Relaxed structures: CaSnBr4

One point defect at a time was put into CaSnBr4: Ca vacancy; Ca interstitial; O interstitial. The perfect cell has 36 atoms. Its lattice was held, and the atoms relaxed.

CaSnBr4 (C2/m), relaxed in r2SCAN+rVV10 (our DFT code):
{"group": "C2/m", "cell": {"a": 14.49, "b": 4.25, "c": 7.463, "beta": 120.45}, "sites": [["Br", "4i", 0.1262, 0.5, 0.2842], ["Br", "4i", 0.129, 0, 0.8056], ["Ca", "2a", 0, 0, 0], ["Sn", "2d", 0, 0.5, 0.5]]}

CaSnBr4 (C2/m), relaxed in rVV10 (our DFT code):
{"group": "C2/m", "cell": {"a": 14.417, "b": 4.291, "c": 7.528, "beta": 120.98}, "sites": [["Br", "4i", 0.1296, 0.5, 0.2857], ["Br", "4i", 0.1325, 0, 0.8111], ["Ca", "2a", 0, 0, 0], ["Sn", "2d", 0, 0.5, 0.5]]}

CaSnBr4 (C2/m), relaxed in LDA (CP2K):
{"group": "C2/m", "cell": {"a": 13.956, "b": 4.195, "c": 7.358, "beta": 121.3}, "sites": [["Br", "4i", 0.1308, 0.5, 0.2882], ["Br", "4i", 0.1336, 0, 0.8109], ["Ca", "2a", 0, 0, 0], ["Sn", "2d", 0, 0.5, 0.5]]}

A neutral Ca vacancy in CaSnBr4 (C2/m), 36-atom cell, relaxed in r2SCAN+rVV10 (our DFT code):
35
Lattice="3.6699 -6.3749 6.3183 -3.6699 -6.3749 -6.3183 10.813 6.3749 -6.7873" pbc="T T T"
Sn 5.78 -2.12 -9.837
Br 2.768 -2.109 -8.49
Br 5.965 -4.758 -8.149
Br 6.172 0.54 -7.968
Ca 3.424 -4.214 -6.636
Br 8.148 -2.703 -5.532
Br 8.287 2.657 -5.507
Br 8.329 -6.289 -5.105
Br 4.61 -2.088 -5.134
Br 4.465 -6.381 -4.975
Br 1.1 -4.36 -4.931
Br 11.218 -0.015 -4.889
Br 11.728 4.231 -4.947
Br 11.416 -4.188 -4.601
Sn 8.501 0.147 -3.841
Sn 9.046 -4.282 -3.613
Sn 1.995 -6.415 -3.215
Sn 1.982 -2.009 -2.929
Br 6.594 -4.243 -2.445
Br 9.567 -2.138 -2.065
Br -0.561 -2.231 -1.994
Br 6.132 0.004 -2.034
Br -0.747 -10.575 -1.861
Br -0.647 -6.394 -1.785
Br 2.743 -4.279 -1.099
Br 2.402 0.071 -1.063
Br 2.61 -8.678 -1
Ca 7.082 -6.402 -0.305
Ca 7.085 -2.1 -0.287
Ca 0.005 -8.592 0.006
Ca 0.114 -4.169 -0.021
Br 4.701 -1.985 1.24
Br 4.715 -6.487 1.307
Br 8.075 -4.236 1.264
Sn 5.446 -4.337 3.395

A neutral Ca vacancy in CaSnBr4 (C2/m), 36-atom cell, relaxed in rVV10 (our DFT code):
35
Lattice="3.596 -6.4367 6.3118 -3.596 -6.4367 -6.3118 10.8089 6.4367 -6.9042" pbc="T T T"
Sn 5.639 -2.118 -10.03
Br 2.79 -2.118 -8.46
Br 6.173 -4.442 -8.011
Br 6.224 0.275 -7.999
Ca 3.533 -4.251 -6.644
Br 8.174 -2.411 -5.559
Br 8.243 2.296 -5.595
Br 8.192 -6.267 -5.397
Br 0.983 -4.368 -5.19
Br 11.563 -0.032 -5.066
Br 11.681 4.247 -5.038
Br 4.417 -6.436 -4.863
Br 4.458 -2.116 -4.911
Br 11.496 -4.264 -4.801
Sn 9.052 -4.34 -3.697
Sn 8.918 0.067 -3.668
Sn 1.8 -6.458 -3.326
Sn 1.714 -2.062 -3.142
Br 6.498 -4.271 -2.324
Br 6.327 -0.007 -2.124
Br -0.75 -10.71 -1.863
Br -0.76 -2.2 -1.846
Br 9.758 -2.248 -1.806
Br -0.778 -6.478 -1.736
Br 2.663 -4.276 -1.373
Br 2.631 0.069 -1.36
Br 2.643 -8.702 -1.259
Ca 7.132 -6.447 -0.319
Ca 7.156 -2.144 -0.31
Ca 0.041 -8.681 0.019
Ca 0.084 -4.229 0.001
Br 4.59 -2.174 1.043
Br 4.551 -6.347 1.051
Br 7.991 -4.291 1.443
Sn 5.319 -4.366 3.182

A neutral Ca vacancy in CaSnBr4 (C2/m), 36-atom cell, relaxed in LDA (CP2K):
35
Lattice="3.4462 -6.292 6.1327 -3.4462 -6.292 -6.1327 10.4946 6.292 -6.7856" pbc="T T T"
Sn 5.603 -2.054 -9.729
Br 2.792 -2.081 -8.32
Br 6.015 -4.494 -7.872
Br 6.069 0.352 -7.762
Ca 3.466 -4.157 -6.498
Br 7.927 -2.448 -5.53
Br 7.986 2.394 -5.464
Br 7.93 -6.2 -5.224
Br 0.991 -4.145 -5.049
Br 11.365 4.178 -5.018
Br 4.415 -2.043 -4.864
Br 11.145 -0.024 -4.943
Br 4.254 -6.279 -4.697
Br 11.158 -4.191 -4.711
Sn 8.521 0.047 -3.692
Sn 8.769 -4.247 -3.647
Sn 1.672 -6.313 -3.267
Sn 1.823 -2.031 -3.03
Br 6.273 -4.147 -2.317
Br 6.065 -0.012 -2.076
Br -0.708 -10.424 -1.86
Br -0.642 -2.175 -1.887
Br 9.446 -2.135 -1.877
Br -0.807 -6.352 -1.651
Br 2.591 -8.438 -1.295
Br 2.586 -4.35 -1.317
Br 2.552 0.167 -1.295
Ca 6.866 -6.291 -0.378
Ca 6.95 -2.09 -0.332
Ca 0.074 -8.504 0.04
Ca 0.055 -4.134 0.001
Br 4.415 -2.187 0.928
Br 4.395 -6.287 1.101
Br 7.728 -4.214 1.38
Sn 5.148 -4.244 3.049

A neutral Ca interstitial in CaSnBr4 (C2/m), 36-atom cell, relaxed in r2SCAN+rVV10 (our DFT code):
37
Lattice="3.6699 -6.3749 6.3183 -3.6699 -6.3749 -6.3183 10.813 6.3749 -6.7873" pbc="T T T"
Sn 5.023 -2.034 -9.973
Br 6.101 -0.045 -8.453
Br 5.813 -4.24 -8.199
Br 9.925 4.355 -8.144
Br 2.791 -1.881 -8.044
Br 8.307 -2.288 -6.654
Ca 10.888 2.033 -6.61
Ca 3.487 -4.213 -6.506
Ca 4.129 0.121 -6.386
Ca -3.262 -6.353 -5.835
Br 8.431 -6.069 -5.648
Br 8.377 1.595 -5.451
Br 1.087 -4.597 -4.968
Br 4.716 -6.228 -4.873
Br 11.877 -0.109 -4.935
Br 11.84 -4.069 -4.814
Sn 6.948 -0.746 -4.671
Br 11.537 4.067 -4.641
Br 4.161 -2.311 -4.414
Sn 8.545 -3.147 -3.701
Sn 1.557 -2.087 -3.204
Sn 2.288 -6.313 -2.998
Ca 11.577 0.207 -2.113
Br -0.346 -6.382 -1.851
Br 6.136 0.137 -1.866
Br -0.401 -10.909 -1.787
Br 6.543 -4.143 -1.834
Br 9.871 -2.004 -1.452
Br 2.581 -3.932 -1.204
Br 2.664 -0.348 -1.228
Br 2.913 -8.532 -1.014
Ca 7.251 -1.91 -0.196
Ca 0.284 -8.59 -0.007
Br 5.122 -6.041 1.164
Br 8.422 -3.896 1.594
Br 4.93 -2.126 1.556
Sn 6.041 -4.249 3.178

A neutral Ca interstitial in CaSnBr4 (C2/m), 36-atom cell, relaxed in rVV10 (our DFT code):
37
Lattice="3.596 -6.4367 6.3118 -3.596 -6.4367 -6.3118 10.8089 6.4367 -6.9042" pbc="T T T"
Sn 5.257 -2.075 -9.999
Br 6.182 0.16 -8.477
Br 5.832 -4.583 -8.358
Br 2.871 -1.972 -8.14
Br 8.094 -2.347 -6.779
Ca 3.57 -4.317 -6.586
Ca 4.162 0.104 -6.46
Ca -3.23 -6.306 -5.822
Br 8.364 -6.344 -5.776
Br 8.395 1.973 -5.671
Br 1.138 -4.341 -4.966
Br 11.576 -3.935 -4.904
Br 4.75 -6.327 -4.819
Br 11.69 4.228 -4.793
Sn 7.104 -0.599 -4.657
Br 4.564 -2.389 -4.618
Sn 8.432 -3.319 -3.825
Sn 1.945 -2.083 -3.137
Sn 2.258 -6.35 -3.03
Ca 11.466 -0.087 -2.299
Br -0.471 -6.297 -1.884
Br -0.626 -10.998 -1.776
Br 6.415 -4.227 -1.779
Br 6.094 -0.009 -1.809
Br -0.664 -2.015 -1.564
Br 9.885 -2.332 -1.5
Br 2.781 -8.664 -1.119
Br 2.771 -4.057 -1.052
Br 2.713 -0.001 -1.102
Ca 7.296 -2.023 -0.163
Ca 0.085 -8.572 -0.108
Ca 0.159 -4.278 0.159
Br 5.029 -6.385 1.099
Br 4.804 -1.996 1.396
Br 8.276 -4.05 1.718
Br 1.023 -6.526 1.765
Sn 5.707 -4.284 3.095

A neutral Ca interstitial in CaSnBr4 (C2/m), 36-atom cell, relaxed in LDA (CP2K):
37
Lattice="3.4462 -6.292 6.1327 -3.4462 -6.292 -6.1327 10.4946 6.292 -6.7856" pbc="T T T"
Sn 4.951 -2 -9.886
Br 6.026 0.035 -8.367
Br 5.617 -4.369 -8.247
Br 2.78 -1.872 -7.897
Br 7.848 -2.375 -6.633
Ca 3.473 -4.194 -6.425
Ca 4.145 0.097 -6.261
Br 8.138 -6.029 -5.697
Ca -3.035 -6.165 -5.621
Br 8.149 1.75 -5.621
Br 1.07 -4.407 -4.905
Br 11.264 -3.809 -4.787
Br 4.648 -6.168 -4.727
Br 11.222 4.096 -4.666
Sn 6.918 -0.664 -4.575
Br 4.29 -2.332 -4.403
Sn 8.289 -3.267 -3.727
Sn 1.683 -2.037 -3.177
Sn 2.229 -6.224 -2.966
Ca 11.054 0.006 -2.329
Br -0.438 -6.171 -1.856
Br 6.273 -4.144 -1.793
Br 5.91 0 -1.823
Br -0.507 -10.736 -1.721
Br 9.621 -2.244 -1.427
Br -0.728 -1.935 -1.407
Br 2.664 -3.878 -1.165
Br 2.633 -0.189 -1.163
Br 2.732 -8.443 -1.036
Ca 7.049 -1.974 -0.196
Ca 0.087 -8.358 -0.086
Ca 0.175 -4.191 0.142
Br 4.892 -6.08 1.011
Br 4.648 -2.02 1.382
Br 8.101 -3.913 1.636
Br 1.123 -6.356 1.704
Sn 5.62 -4.197 3.045

A neutral O interstitial in CaSnBr4 (C2/m), 36-atom cell, relaxed in r2SCAN+rVV10 (our DFT code):
37
Lattice="3.6699 -6.3749 6.3183 -3.6699 -6.3749 -6.3183 10.813 6.3749 -6.7873" pbc="T T T"
Sn 4.821 -2.103 -10.069
Br 5.892 -3.969 -8.232
Br 2.508 -2.099 -8.218
Br 5.893 -0.098 -8.248
Ca 10.777 2.081 -6.802
Ca 3.521 -4.272 -6.595
Ca 3.538 -0.007 -6.468
Br 8.207 -6.203 -5.99
Br 8.207 -2.026 -5.678
Br 8.149 1.846 -5.645
Br 11.563 -0.125 -5.038
Br 4.647 -6.348 -4.939
Br 4.578 -2.186 -4.887
Br 11.276 4.231 -4.858
Br 1.188 -4.256 -4.834
Br 11.405 -4.245 -4.781
Sn 8.692 -4.284 -3.715
Sn 8.995 -0.089 -3.663
Sn 2.213 -6.355 -3.053
Sn 2.168 -2.165 -3.045
Br -1.386 -10.058 -2.445
Br 6.41 -0.058 -2.046
Br -0.493 -6.386 -1.948
Br 6.22 -4.281 -1.853
Br -0.532 -2.079 -1.862
Br 9.706 -2.394 -1.741
O -0.01 -10.707 -1.349
Br 2.664 -8.69 -1.14
Br 2.743 0.204 -1.143
Br 2.648 -4.192 -0.837
Ca 7.251 -2.151 -0.199
Ca -0.014 -8.672 -0.11
Ca 0.07 -12.631 -0.035
Br 4.837 -1.779 1.349
Br 4.767 -6.659 1.379
Br 8.009 -4.263 1.66
Sn 5.408 -4.277 3.33

A neutral O interstitial in CaSnBr4 (C2/m), 36-atom cell, relaxed in rVV10 (our DFT code):
37
Lattice="3.596 -6.4367 6.3118 -3.596 -6.4367 -6.3118 10.8089 6.4367 -6.9042" pbc="T T T"
Sn 5.029 -2.149 -10.058
Br 2.611 -2.133 -8.312
Br 6.036 -4.203 -8.174
Br 6.08 -0.145 -8.115
Ca 10.751 2.095 -6.954
Ca 3.578 -4.318 -6.612
Ca 3.594 -0.001 -6.531
Br 8.207 -6.31 -5.831
Br 8.117 2.005 -5.75
Br 8.198 -2.223 -5.732
Br 1.086 -4.311 -5.093
Br 11.546 -0.091 -5.14
Br 11.405 4.264 -5.049
Br 4.591 -6.424 -4.868
Br 11.605 -4.299 -4.945
Br 4.535 -2.19 -4.838
Sn 8.907 -4.317 -3.673
Sn 8.911 -0.074 -3.731
Sn 2.025 -6.43 -3.182
Sn 1.975 -2.168 -3.179
Br -1.344 -10.095 -2.551
Br 6.334 -0.045 -2.077
Br 6.306 -4.314 -2.013
Br -0.69 -6.457 -1.908
Br -0.725 -2.077 -1.828
Br 9.758 -2.186 -1.717
O -0.008 -10.789 -1.324
Br 2.692 -8.625 -1.185
Br 2.723 0.024 -1.192
Br 2.627 -4.255 -1.073
Ca 7.22 -2.166 -0.255
Ca 0.035 -12.714 -0.074
Ca 0.007 -8.758 -0.098
Br 4.654 -6.517 1.218
Br 4.715 -2.015 1.193
Br 8.022 -4.304 1.594
Sn 5.41 -4.31 3.27

A neutral O interstitial in CaSnBr4 (C2/m), 36-atom cell, relaxed in LDA (CP2K):
37
Lattice="3.4462 -6.292 6.1327 -3.4462 -6.292 -6.1327 10.4946 6.292 -6.7856" pbc="T T T"
Sn 4.786 -2.101 -9.882
Br 2.51 -2.073 -8.078
Br 5.862 -4.004 -8.036
Br 5.896 -0.166 -8.037
Ca 10.406 2.036 -6.85
Ca 3.49 -4.222 -6.461
Ca 3.536 -0.003 -6.363
Br 7.956 -6.141 -5.819
Br 7.928 -2.095 -5.626
Br 7.847 1.853 -5.644
Br 11.232 -0.099 -5.103
Br 1.095 -4.225 -4.898
Br 11.207 -4.173 -4.855
Br 10.966 4.152 -4.939
Br 4.527 -6.281 -4.783
Br 4.453 -2.156 -4.728
Sn 8.564 -4.222 -3.669
Sn 8.705 -0.08 -3.659
Sn 2.068 -6.277 -3.056
Sn 1.987 -2.122 -3.07
Br -1.307 -9.843 -2.5
Br 6.172 -0.053 -2.093
Br 6.07 -4.23 -1.972
Br -0.614 -6.308 -1.929
Br -0.66 -2.026 -1.799
Br 9.466 -2.23 -1.725
O 0.025 -10.566 -1.324
Br 2.698 0.07 -1.17
Br 2.616 -8.476 -1.134
Br 2.563 -4.138 -0.972
Ca 6.993 -2.123 -0.282
Ca 0.072 -12.433 -0.061
Ca -0.03 -8.558 -0.128
Br 4.51 -6.423 1.185
Br 4.569 -1.891 1.177
Br 7.765 -4.197 1.545
Sn 5.202 -4.21 3.161
